Relaxed structures from a DFT study of these cases:
- Ge in place of one Mo atom in the top plane of the Mo(110) surface
- Ge in place of one Mo atom 2.1 Å below the Mo(110) surface
- Ge in place of one Mo atom 4.4 Å below the Mo(110) surface

They can include metastable forms, forms that only their symmetry keeps from distorting, and reference structures, such as a clean host or a free molecule. Many lattices were held, and may come from another functional. Learned potentials proposed many of the starting structures, and made any amorphous part.

A slab (1 Ge and 47 Mo atoms), relaxed in rev-vdW-DF2 with the first 16 atoms held:
48
Lattice="7.7127 0 0 -2.5709 7.2716 0 0 0 24.6" pbc="T T F"
Mo 0 0 5.5
Mo 2.571 0.909 5.5
Mo 5.142 1.818 5.5
Mo 0 2.727 5.5
Mo 2.571 3.636 5.5
Mo 5.142 4.545 5.5
Mo 0 5.454 5.5
Mo 2.571 6.363 5.5
Mo 3.856 0 7.727
Mo 6.427 0.909 7.727
Mo 1.286 1.818 7.727
Mo 3.856 2.727 7.727
Mo -1.286 3.636 7.727
Mo 1.286 4.545 7.727
Mo 3.856 5.454 7.727
Mo -1.286 6.363 7.727
Mo 2.569 0.91 9.947
Mo 0.002 2.725 9.947
Mo 0 -0.001 9.958
Mo 5.142 1.818 9.966
Mo 2.571 3.636 9.958
Mo 5.14 4.546 9.957
Mo 0 5.454 9.966
Mo 2.573 6.361 9.957
Mo 6.429 0.913 12.18
Mo 1.286 1.818 12.199
Mo 3.855 2.723 12.18
Mo 6.424 3.638 12.188
Mo 1.283 4.542 12.18
Mo 3.856 5.454 12.181
Mo -1.283 6.366 12.18
Mo 1.288 7.27 12.188
Mo 2.573 0.907 14.422
Mo 5.142 1.818 14.427
Mo -0.002 2.728 14.422
Mo 2.586 3.657 14.433
Mo 5.154 4.537 14.4
Mo 0 5.454 14.427
Mo 2.559 6.371 14.4
Mo 5.127 7.251 14.433
Mo 6.46 0.938 16.527
Mo 3.824 2.698 16.527
Mo 1.269 4.504 16.527
Mo -1.269 6.403 16.527
Mo 1.285 1.818 16.56
Mo 6.408 3.65 16.567
Mo 1.305 7.258 16.567
Ge 3.856 5.454 16.776

A slab (1 Ge and 47 Mo atoms), relaxed in rev-vdW-DF2 with the first 16 atoms held:
48
Lattice="7.7127 0 0 -2.5709 7.2716 0 0 0 24.6" pbc="T T F"
Mo 0 0 5.5
Mo 2.571 0.909 5.5
Mo 5.142 1.818 5.5
Mo 0 2.727 5.5
Mo 2.571 3.636 5.5
Mo 5.142 4.545 5.5
Mo 0 5.454 5.5
Mo 2.571 6.363 5.5
Mo 3.856 0 7.727
Mo 6.427 0.909 7.727
Mo 1.286 1.818 7.727
Mo 3.856 2.727 7.727
Mo -1.286 3.636 7.727
Mo 1.286 4.545 7.727
Mo 3.856 5.454 7.727
Mo -1.286 6.363 7.727
Mo 2.571 0.909 9.952
Mo 5.145 1.819 9.954
Mo 0.001 2.726 9.957
Mo 2.571 3.639 9.954
Mo 5.142 4.545 9.976
Mo 0 5.451 9.954
Mo 2.57 6.363 9.957
Mo 5.139 7.271 9.954
Mo 6.427 0.909 12.18
Mo 1.275 1.825 12.162
Mo 3.853 2.723 12.2
Mo 6.425 3.638 12.171
Mo 1.285 4.545 12.18
Mo 3.859 5.452 12.171
Mo -1.282 6.367 12.2
Mo 1.296 7.264 12.162
Ge 2.571 0.909 14.401
Mo 5.169 1.841 14.421
Mo 0.006 2.723 14.421
Mo 2.584 3.669 14.421
Mo 5.142 4.545 14.419
Mo -0.013 5.421 14.421
Mo 2.565 6.367 14.421
Mo 5.115 7.249 14.421
Mo 6.427 0.909 16.546
Mo 1.23 1.858 16.549
Mo 3.861 2.734 16.484
Mo 1.286 4.545 16.546
Mo -1.29 6.356 16.483
Mo 1.341 7.233 16.549
Mo 6.405 3.651 16.612
Mo 3.878 5.438 16.612

A slab (1 Ge and 47 Mo atoms), relaxed in rev-vdW-DF2 with the first 16 atoms held:
48
Lattice="7.7127 0 0 -2.5709 7.2716 0 0 0 24.6" pbc="T T F"
Mo 0 0 5.5
Mo 2.571 0.909 5.5
Mo 5.142 1.818 5.5
Mo 0 2.727 5.5
Mo 2.571 3.636 5.5
Mo 5.142 4.545 5.5
Mo 0 5.454 5.5
Mo 2.571 6.363 5.5
Mo 3.856 0 7.727
Mo 6.427 0.909 7.727
Mo 1.286 1.818 7.727
Mo 3.856 2.727 7.727
Mo -1.286 3.636 7.727
Mo 1.286 4.545 7.727
Mo 3.856 5.454 7.727
Mo -1.286 6.363 7.727
Mo 2.551 0.923 9.93
Mo -0.005 2.73 9.946
Mo 5.147 4.541 9.946
Mo 2.591 6.349 9.93
Mo 0 0 9.96
Mo 5.133 1.806 9.972
Mo 2.571 3.636 9.96
Mo 0.009 5.466 9.972
Ge 3.856 0 12.134
Mo 6.447 0.925 12.175
Mo 1.292 1.813 12.183
Mo 3.866 2.751 12.175
Mo -1.285 3.636 12.176
Mo 1.277 4.521 12.175
Mo 3.85 5.458 12.183
Mo -1.305 6.346 12.175
Mo 0 0 14.418
Mo 2.561 0.916 14.426
Mo 5.133 1.805 14.396
Mo -0.004 2.73 14.421
Mo 2.571 3.636 14.418
Mo 5.146 4.542 14.421
Mo 0.009 5.466 14.395
Mo 2.581 6.355 14.426
Mo 6.419 0.896 16.538
Mo 1.294 1.812 16.539
Mo 3.843 2.717 16.538
Mo 6.426 3.638 16.497
Mo 1.295 4.558 16.538
Mo 3.845 5.462 16.54
Mo -1.28 6.378 16.539
Mo 3.854 0.001 16.559
